Relaxed structures from a DFT study of atomic H adsorbed on Ni/Si-terminated NiSi(111) precovered with 10.4 O per nm²

They can include metastable forms and reference structures, such as a clean host or a free molecule. Learned potentials proposed many of the starting structures, and made any amorphous part.

A slab (HNi42O12Si48), relaxed in rev-vdW-DF2 with the first 51 atoms held:
103
Lattice="12.2077 0 0 -3.6401 9.4845 0 0 0 22.5" pbc="T T F"
Si 10.925 0.632 6
Si 5.643 3.794 6
Si 0.36 6.955 6
Ni 10.224 2.833 6.214
Ni 4.942 5.995 6.214
Ni -0.341 9.156 6.214
Si 5.426 0.475 6.349
Si 0.144 3.637 6.349
Si 7.069 6.798 6.349
Si 1.746 1.488 6.425
Si 8.671 4.65 6.425
Si 3.389 7.811 6.425
Ni 3.874 2.291 6.56
Ni -1.409 5.453 6.56
Ni 5.516 8.614 6.56
Si 8.455 1.331 6.774
Si 3.172 4.492 6.774
Si -2.11 7.654 6.774
Ni 6.365 2.25 7.511
Ni 1.083 5.412 7.511
Ni 8.008 8.573 7.511
Ni -0.119 1.743 7.78
Ni 6.806 4.905 7.78
Ni 1.523 8.066 7.78
Si 9.998 2.662 8.517
Si 4.716 5.824 8.517
Si -0.567 8.985 8.517
Ni 2.372 1.702 8.731
Ni 9.297 4.863 8.731
Ni 4.015 8.025 8.731
Si 6.102 0.357 8.942
Si 4.499 2.505 8.866
Si 0.82 3.518 8.942
Si -0.783 5.667 8.866
Si 7.745 6.68 8.942
Si 6.142 8.828 8.866
Ni 8.229 1.16 9.077
Ni 2.947 4.321 9.077
Ni -2.336 7.483 9.077
Si 0.603 0.2 9.291
Si 7.528 3.361 9.291
Si 2.246 6.522 9.291
Ni 10.721 1.119 10.028
Ni 5.438 4.28 10.028
Ni 0.156 7.441 10.028
Ni 4.236 0.612 10.297
Ni -1.046 3.773 10.297
Ni 5.879 6.934 10.297
Si 2.147 1.531 11.033
Si 9.072 4.692 11.033
Si 3.789 7.854 11.033
Ni 1.416 3.726 11.198
Ni 6.756 0.568 11.263
Si 5.231 2.366 11.27
Ni 8.367 6.883 11.276
Si 8.865 1.422 11.358
Si -0.065 5.484 11.44
Ni 7.377 3.208 11.548
Si 3.512 4.602 11.475
Ni 2.048 6.358 11.514
Si -1.728 7.715 11.503
Si 6.894 8.7 11.466
Ni 0.408 0.009 11.554
Si -0.342 2.198 11.812
Si 6.601 5.511 11.885
Si 1.345 8.552 11.924
Ni 9.789 3.159 12.598
Ni 4.502 6.36 12.583
Ni 2.708 0.015 12.668
Ni 3.211 2.694 12.737
Ni -2.003 5.703 12.745
Ni 5.004 8.941 12.727
Ni 5.354 3.919 12.869
Ni 4.898 1.042 13.038
Ni -0.042 7.131 12.996
Si 1.265 3.103 13.521
Si 6.856 0.293 13.75
Si 7.257 3.315 13.838
Si 8.196 5.925 13.788
Ni 7.215 9.119 13.77
Si 9.318 1.319 13.862
Ni 11.425 1.997 14.048
Si 5.682 7.373 14.226
Si -1.018 4.245 14.364
O 0.665 4.375 14.394
Ni 1.458 8.579 14.41
O 7.694 1.788 14.582
O 7.287 7.068 14.638
Si 4.129 3.501 14.651
O 7.924 4.534 14.722
Si -1.521 6.657 14.683
Si -2.128 9.412 14.668
Si 3.479 6.298 14.775
O -0.019 0.47 14.874
O 2.02 6.907 14.942
Si 4.058 0.895 15.215
O -2.169 7.922 15.447
O 3.543 4.79 15.453
O 4.728 7.144 15.548
O -1.355 5.314 15.639
O 2.481 0.818 15.667
O 4.551 2.372 15.789
H 1.171 9.228 16.009

A slab (HNi42O12Si48), relaxed in rev-vdW-DF2 with the first 51 atoms held:
103
Lattice="12.2077 0 0 -3.6401 9.4845 0 0 0 22.5" pbc="T T F"
Si 10.925 0.632 6
Si 5.643 3.794 6
Si 0.36 6.955 6
Ni 10.224 2.833 6.214
Ni 4.942 5.995 6.214
Ni -0.341 9.156 6.214
Si 5.426 0.475 6.349
Si 0.144 3.637 6.349
Si 7.069 6.798 6.349
Si 1.746 1.488 6.425
Si 8.671 4.65 6.425
Si 3.389 7.811 6.425
Ni 3.874 2.291 6.56
Ni -1.409 5.453 6.56
Ni 5.516 8.614 6.56
Si 8.455 1.331 6.774
Si 3.172 4.492 6.774
Si -2.11 7.654 6.774
Ni 6.365 2.25 7.511
Ni 1.083 5.412 7.511
Ni 8.008 8.573 7.511
Ni -0.119 1.743 7.78
Ni 6.806 4.905 7.78
Ni 1.523 8.066 7.78
Si 9.998 2.662 8.517
Si 4.716 5.824 8.517
Si -0.567 8.985 8.517
Ni 2.372 1.702 8.731
Ni 9.297 4.863 8.731
Ni 4.015 8.025 8.731
Si 6.102 0.357 8.942
Si 4.499 2.505 8.866
Si 0.82 3.518 8.942
Si -0.783 5.667 8.866
Si 7.745 6.68 8.942
Si 6.142 8.828 8.866
Ni 8.229 1.16 9.077
Ni 2.947 4.321 9.077
Ni -2.336 7.483 9.077
Si 0.603 0.2 9.291
Si 7.528 3.361 9.291
Si 2.246 6.522 9.291
Ni 10.721 1.119 10.028
Ni 5.438 4.28 10.028
Ni 0.156 7.441 10.028
Ni 4.236 0.612 10.297
Ni -1.046 3.773 10.297
Ni 5.879 6.934 10.297
Si 2.147 1.531 11.033
Si 9.072 4.692 11.033
Si 3.789 7.854 11.033
Ni 1.474 3.72 11.188
Ni 8.382 6.876 11.238
Ni 6.692 0.551 11.282
Si 8.829 1.363 11.344
Si 5.102 2.412 11.305
Si 3.551 4.682 11.442
Si -0.041 5.444 11.438
Si 6.909 8.684 11.395
Ni 0.427 0.005 11.532
Ni 2.059 6.388 11.532
Si -1.752 7.721 11.496
Ni 7.308 3.141 11.596
Si -0.349 2.191 11.851
Si 6.69 5.484 11.875
Si 1.327 8.623 11.9
Ni 9.754 3.08 12.508
Ni 2.807 0.085 12.637
Ni 4.633 6.444 12.623
Ni 5.033 8.914 12.69
Ni 3.237 2.755 12.826
Ni -1.999 5.597 12.837
Ni 5.344 4.078 12.943
Ni -0.074 7.145 12.861
Ni 5.413 1.594 13.362
Si 1.243 3.227 13.467
Ni 7.337 9.218 13.592
Si 9.413 1.273 13.849
Si 7.184 2.923 13.942
Si 8.296 5.501 13.937
Si 6.935 0.146 13.96
Ni -0.711 2.101 14.113
Ni 0.967 8.918 14.135
Si 6.175 7.445 14.248
O 0.748 4.556 14.328
Si 3.841 4.197 14.579
Si -0.901 4.28 14.558
O 0.1 0.421 14.745
Si -1.327 6.74 14.669
Si 3.763 6.969 14.663
Si -1.978 9.446 14.658
O 7.931 1.492 14.81
Si 3.755 1.683 14.844
O 7.92 4.115 14.817
O 7.515 6.651 14.812
O 2.785 8.318 14.966
O 3.181 5.547 15.269
O -2.013 7.978 15.439
H -0.963 2.936 15.514
O 5.128 7.365 15.536
O 2.574 0.907 15.692
O -1.191 5.466 15.721
O 4.026 3.069 15.78

A slab (Ni42O12Si48), relaxed in rev-vdW-DF2 with the first 51 atoms held:
102
Lattice="12.2077 0 0 -3.6401 9.4845 0 0 0 22.5" pbc="T T F"
Si 10.925 0.632 6
Si 5.643 3.794 6
Si 0.36 6.955 6
Ni 10.224 2.833 6.214
Ni 4.942 5.995 6.214
Ni -0.341 9.156 6.214
Si 5.426 0.475 6.349
Si 0.144 3.637 6.349
Si 7.069 6.798 6.349
Si 1.746 1.488 6.425
Si 8.671 4.65 6.425
Si 3.389 7.811 6.425
Ni 3.874 2.291 6.56
Ni -1.409 5.453 6.56
Ni 5.516 8.614 6.56
Si 8.455 1.331 6.774
Si 3.172 4.492 6.774
Si -2.11 7.654 6.774
Ni 6.365 2.25 7.511
Ni 1.083 5.412 7.511
Ni 8.008 8.573 7.511
Ni -0.119 1.743 7.78
Ni 6.806 4.905 7.78
Ni 1.523 8.066 7.78
Si 9.998 2.662 8.517
Si 4.716 5.824 8.517
Si -0.567 8.985 8.517
Ni 2.372 1.702 8.731
Ni 9.297 4.863 8.731
Ni 4.015 8.025 8.731
Si 6.102 0.357 8.942
Si 4.499 2.505 8.866
Si 0.82 3.518 8.942
Si -0.783 5.667 8.866
Si 7.745 6.68 8.942
Si 6.142 8.828 8.866
Ni 8.229 1.16 9.077
Ni 2.947 4.321 9.077
Ni -2.336 7.483 9.077
Si 0.603 0.2 9.291
Si 7.528 3.361 9.291
Si 2.246 6.522 9.291
Ni 10.721 1.119 10.028
Ni 5.438 4.28 10.028
Ni 0.156 7.441 10.028
Ni 4.236 0.612 10.297
Ni -1.046 3.773 10.297
Ni 5.879 6.934 10.297
Si 2.147 1.531 11.033
Si 9.072 4.692 11.033
Si 3.789 7.854 11.033
Ni 1.475 3.733 11.187
Ni 8.373 6.888 11.233
Ni 6.703 0.554 11.29
Si 5.113 2.405 11.311
Si 8.848 1.374 11.381
Si 3.552 4.668 11.437
Si -0.039 5.463 11.431
Si 6.902 8.691 11.412
Ni 0.42 0.011 11.536
Ni 2.06 6.383 11.54
Si -1.751 7.728 11.489
Ni 7.32 3.14 11.614
Si -0.328 2.199 11.797
Si 6.673 5.479 11.869
Si 1.331 8.614 11.893
Ni 2.809 0.07 12.627
Ni 9.791 3.099 12.601
Ni 4.584 6.439 12.622
Ni 5.045 8.916 12.726
Ni 3.239 2.722 12.834
Ni -2.019 5.644 12.769
Ni 5.313 4.087 12.946
Ni -0.078 7.139 12.894
Ni 5.46 1.633 13.384
Si 1.236 3.174 13.434
Ni 7.377 9.111 13.643
Si 8.234 5.596 13.841
Si 9.443 1.224 13.901
Si 6.951 0.156 13.984
Ni -0.688 1.983 14.046
Si 7.227 2.96 13.955
Ni 0.979 8.945 14.115
Si 6.022 7.386 14.218
Si -1.053 4.215 14.371
O 0.63 4.393 14.381
Si 3.786 4.175 14.573
Si -1.393 6.649 14.67
O 7.495 6.803 14.716
Si 3.658 6.923 14.66
Si -1.915 9.395 14.669
O 0.166 0.427 14.751
O 7.97 1.542 14.841
O 7.885 4.231 14.784
Si 3.789 1.667 14.856
O 2.752 8.318 14.972
O 3.055 5.504 15.244
O 5.041 7.261 15.545
O -2.003 7.922 15.454
O -1.344 5.301 15.646
O 2.646 0.838 15.711
O 4.001 3.067 15.788
